Relaxed structures: P-3m1 MgBr2(0001) on Fd-3m Si(110)

10 cells of MgBr2(0001) on 6 of Si(110), with [1-100] along [1-1-2]; the film is strained by +0.4% and −1.6% in the plane and +0.8% along its normal. The learned potential PET-MAD placed the film on the substrate, for up to three pairs of terminations. DFT then relaxed up to 6 Å on each side of the interface, with the rest of the substrate held and the rest of the film rigid, and the same atoms of each slab alone.

The interface (60 Br, 12 H, 30 Mg and 144 Si atoms), relaxed in r2SCAN+rVV10:
246
Lattice="3.8403 5.431 0 -15.3612 10.862 0 0 0 56" pbc="T T F"
H 0.008 2.223 7.324
H -5.749 4.58 7.324
H -1.909 4.58 7.324
H 1.932 4.58 7.324
H -7.672 7.654 7.324
H -3.832 7.654 7.324
H 0.008 7.654 7.324
H -13.43 10.011 7.324
H -9.589 10.011 7.324
H -5.749 10.011 7.324
H -11.513 13.085 7.324
H -7.672 13.085 7.324
Si 0.008 1.355 8.541
Si -5.753 5.451 8.54
Si -1.913 5.451 8.54
Si 1.927 5.451 8.54
Si -7.672 6.786 8.541
Si -3.832 6.786 8.541
Si 0.008 6.786 8.541
Si -13.434 10.882 8.54
Si -9.593 10.882 8.54
Si -5.753 10.882 8.54
Si -11.513 12.217 8.541
Si -7.672 12.217 8.541
Si -3.834 2.723 10.44
Si 0.006 2.723 10.44
Si -5.754 4.077 10.439
Si -1.914 4.077 10.439
Si 1.927 4.077 10.439
Si -11.515 8.154 10.44
Si -7.675 8.154 10.44
Si -3.834 8.154 10.44
Si -13.434 9.508 10.439
Si -9.594 9.508 10.439
Si -5.754 9.508 10.439
Si -11.515 13.585 10.44
Si 0.004 1.359 12.353
Si -5.758 5.435 12.354
Si -1.918 5.435 12.354
Si 1.922 5.435 12.354
Si -7.677 6.79 12.353
Si -3.836 6.79 12.353
Si 0.004 6.79 12.353
Si -13.439 10.866 12.354
Si -9.598 10.866 12.354
Si -5.758 10.866 12.354
Si -11.517 12.221 12.353
Si -7.677 12.221 12.353
Si -3.84 2.716 14.267
Si 0 2.716 14.267
Si -5.76 4.073 14.267
Si -1.92 4.073 14.267
Si 1.92 4.073 14.267
Si -11.521 8.147 14.267
Si -7.681 8.146 14.267
Si -3.84 8.146 14.267
Si -13.441 9.504 14.267
Si -9.601 9.504 14.267
Si -5.76 9.504 14.267
Si -11.521 13.578 14.267
Si 0 1.358 16.188
Si -5.76 5.431 16.188
Si -1.92 5.431 16.188
Si 1.92 5.431 16.188
Si -7.681 6.789 16.188
Si -3.84 6.789 16.188
Si 0 6.789 16.188
Si -13.441 10.862 16.188
Si -9.601 10.862 16.188
Si -5.76 10.862 16.188
Si -11.521 12.22 16.188
Si -7.681 12.22 16.188
Si -3.84 2.715 18.108
Si 0 2.716 18.108
Si -5.76 4.073 18.108
Si -1.92 4.073 18.108
Si 1.92 4.073 18.108
Si -11.521 8.146 18.108
Si -7.681 8.146 18.108
Si -3.84 8.146 18.108
Si -13.441 9.504 18.108
Si -9.601 9.504 18.108
Si -5.76 9.504 18.108
Si -11.521 13.578 18.108
Si 0 1.358 20.028
Si -5.76 5.431 20.028
Si -1.92 5.431 20.028
Si 1.92 5.431 20.028
Si -7.681 6.789 20.028
Si -3.84 6.789 20.028
Si 0 6.789 20.028
Si -13.441 10.862 20.028
Si -9.601 10.862 20.028
Si -5.76 10.862 20.028
Si -11.521 12.22 20.028
Si -7.681 12.22 20.028
Si -3.84 2.715 21.948
Si 0 2.716 21.948
Si -5.76 4.073 21.948
Si -1.92 4.073 21.948
Si 1.92 4.073 21.948
Si -11.521 8.146 21.948
Si -7.681 8.146 21.948
Si -3.84 8.146 21.948
Si -13.441 9.504 21.948
Si -9.601 9.504 21.948
Si -5.76 9.504 21.948
Si -11.521 13.578 21.948
Si 0 1.358 23.868
Si -5.76 5.431 23.868
Si -1.92 5.431 23.868
Si 1.92 5.431 23.868
Si -7.681 6.789 23.868
Si -3.84 6.789 23.868
Si 0 6.789 23.868
Si -13.441 10.862 23.868
Si -9.601 10.862 23.868
Si -5.76 10.862 23.868
Si -11.521 12.22 23.868
Si -7.681 12.22 23.868
Si -0.007 2.732 25.776
Si -1.931 4.082 25.81
Si 1.93 4.058 25.772
Si -7.692 8.139 25.794
Si -3.845 8.13 25.806
Si -0.008 8.138 25.798
Si -13.432 9.505 25.798
Si -9.609 9.504 25.785
Si -5.768 9.491 25.782
Si -1.929 9.502 25.793
Si -11.512 13.57 25.805
Si -7.675 13.559 25.812
Si -0.001 1.353 27.695
Si 1.934 5.439 27.689
Si -5.785 5.498 27.69
Si -0.016 6.729 27.715
Si -7.715 6.832 27.747
Si -13.421 10.906 27.727
Si -9.608 10.917 27.695
Si -5.763 10.872 27.705
Si -1.954 5.368 27.781
Si -3.832 6.833 27.776
Si -7.675 12.236 27.767
Si -11.521 12.287 27.779
Si -9.625 9.109 29.113
Si -5.75 9.063 29.147
Si -3.743 3.054 29.236
Si -0.127 3.082 29.23
Si 2.059 3.722 29.225
Si -2.073 9.192 29.214
Si -9.592 14.511 29.152
Si -7.711 7.997 29.797
Si -7.669 13.397 29.839
Si -3.886 7.889 29.922
Si -11.456 13.341 29.924
Si -1.944 4.367 29.964
Br -0.611 3.091 33.128
Br 2.834 4.73 33.097
Br -0.241 6.924 33.1
Br -9.812 9.636 33.108
Br -6.341 11.254 33.129
Br -12.92 11.775 33.114
Br -3.707 5.299 33.167
Br -6.719 7.455 33.209
Br -3.292 9.115 33.211
Br -9.451 13.426 33.151
Mg 1.564 2.911 34.626
Mg -1.514 5.109 34.617
Mg 1.937 6.721 34.619
Mg -7.634 9.468 34.647
Mg -10.727 11.612 34.627
Mg -7.256 13.252 34.618
Mg -10.346 15.415 34.641
Mg -4.571 7.285 34.719
Mg -1.113 8.92 34.679
Mg -4.189 11.096 34.707
Br 0.274 1.11 36.138
Br -2.767 3.285 36.144
Br 0.668 4.917 36.12
Br -11.998 9.816 36.139
Br -8.545 11.453 36.141
Br -11.634 13.609 36.137
Br -5.844 5.472 36.219
Br -2.372 7.089 36.173
Br -8.941 7.67 36.161
Br -5.475 9.293 36.203
Br -0.596 3.139 39.411
Br 2.861 4.768 39.411
Br -3.668 5.311 39.411
Br -0.212 6.94 39.411
Br -6.74 7.483 39.411
Br -3.284 9.113 39.411
Br -9.812 9.656 39.411
Br -6.356 11.285 39.411
Br -12.885 11.828 39.411
Br -9.428 13.457 39.411
Mg -1.874 1.331 40.917
Mg 1.582 2.96 40.917
Mg -4.947 3.503 40.917
Mg -1.49 5.132 40.917
Mg -8.019 5.676 40.917
Mg -4.563 7.305 40.917
Mg -11.091 7.848 40.917
Mg -7.635 9.477 40.917
Mg -14.163 10.02 40.917
Mg -10.707 11.65 40.917
Br 0.303 1.151 42.422
Br -2.769 3.323 42.422
Br 0.687 4.952 42.422
Br -5.842 5.496 42.422
Br -2.385 7.125 42.422
Br -8.914 7.668 42.422
Br -5.458 9.297 42.422
Br -11.986 9.84 42.422
Br -8.53 11.47 42.422
Br -11.602 13.642 42.422
Br -0.587 3.145 45.73
Br 2.869 4.775 45.73
Br -3.659 5.318 45.73
Br -0.203 6.947 45.73
Br -6.731 7.49 45.73
Br -3.275 9.12 45.73
Br -9.804 9.663 45.73
Br -6.348 11.292 45.73
Br -12.876 11.835 45.73
Br -9.42 13.464 45.73
Mg -1.867 1.339 47.236
Mg 1.589 2.968 47.236
Mg -4.939 3.511 47.236
Mg -1.483 5.141 47.236
Mg -8.012 5.684 47.236
Mg -4.555 7.313 47.236
Mg -11.084 7.856 47.236
Mg -7.628 9.485 47.236
Mg -14.156 10.028 47.236
Mg -10.7 11.658 47.236
Br 0.314 1.161 48.749
Br -2.758 3.333 48.749
Br 0.698 4.963 48.749
Br -5.83 5.506 48.749
Br -2.374 7.135 48.749
Br -8.903 7.678 48.749
Br -5.446 9.308 48.749
Br -11.975 9.851 48.749
Br -8.519 11.48 48.749
Br -11.591 13.652 48.749

The strained slab of P-3m1 MgBr2(0001) alone (60 Br and 30 Mg atoms), relaxed in r2SCAN+rVV10:
90
Lattice="3.8403 5.431 0 -15.3612 10.862 0 0 0 28.8" pbc="T T F"
Br -0.583 3.175 6.575
Br 2.873 4.804 6.575
Br -3.655 5.347 6.574
Br -0.2 6.977 6.574
Br -6.728 7.52 6.575
Br -3.272 9.148 6.575
Br -9.801 9.692 6.574
Br -6.343 11.321 6.575
Br -12.872 11.866 6.575
Br -9.416 13.495 6.575
Mg -1.862 1.371 8.087
Mg 1.594 3 8.088
Mg -4.933 3.543 8.087
Mg -1.478 5.173 8.087
Mg -8.006 5.715 8.088
Mg -4.55 7.344 8.088
Mg -11.078 7.888 8.088
Mg -7.623 9.518 8.086
Mg -14.15 10.061 8.088
Mg -10.693 11.69 8.087
Br 0.317 1.191 9.593
Br -2.754 3.363 9.593
Br 0.701 4.993 9.593
Br -5.827 5.535 9.593
Br -2.369 7.165 9.592
Br -8.898 7.708 9.592
Br -5.444 9.337 9.591
Br -11.97 9.882 9.593
Br -8.514 11.51 9.593
Br -11.586 13.683 9.592
Br -0.565 3.2 12.888
Br 2.891 4.829 12.888
Br -3.637 5.372 12.888
Br -0.181 7.001 12.888
Br -6.71 7.544 12.888
Br -3.253 9.174 12.888
Br -9.782 9.717 12.888
Br -6.325 11.346 12.888
Br -12.854 11.889 12.888
Br -9.398 13.518 12.888
Mg -1.844 1.392 14.394
Mg 1.612 3.021 14.394
Mg -4.916 3.564 14.394
Mg -1.46 5.193 14.394
Mg -7.988 5.736 14.394
Mg -4.532 7.366 14.394
Mg -11.06 7.909 14.394
Mg -7.604 9.538 14.394
Mg -14.133 10.081 14.394
Mg -10.676 11.71 14.394
Br 0.333 1.212 15.9
Br -2.739 3.384 15.9
Br 0.718 5.013 15.9
Br -5.811 5.556 15.9
Br -2.355 7.186 15.9
Br -8.883 7.729 15.9
Br -5.427 9.358 15.9
Br -11.955 9.901 15.9
Br -8.499 11.531 15.9
Br -11.572 13.703 15.9
Br -0.556 3.206 19.208
Br 2.9 4.836 19.208
Br -3.629 5.379 19.208
Br -0.172 7.008 19.208
Br -6.701 7.551 19.208
Br -3.245 9.18 19.208
Br -9.773 9.723 19.208
Br -6.317 11.353 19.208
Br -12.845 11.896 19.208
Br -9.389 13.525 19.208
Mg -1.836 1.4 20.714
Mg 1.62 3.029 20.714
Mg -4.909 3.572 20.714
Mg -1.452 5.201 20.714
Mg -7.981 5.745 20.714
Mg -4.525 7.374 20.714
Mg -11.053 7.917 20.714
Mg -7.597 9.546 20.714
Mg -14.126 10.089 20.714
Mg -10.669 11.719 20.714
Br 0.345 1.222 22.226
Br -2.728 3.394 22.226
Br 0.729 5.024 22.226
Br -5.8 5.567 22.226
Br -2.344 7.196 22.226
Br -8.872 7.739 22.226
Br -5.416 9.368 22.226
Br -11.944 9.912 22.226
Br -8.488 11.541 22.226
Br -11.56 13.713 22.226
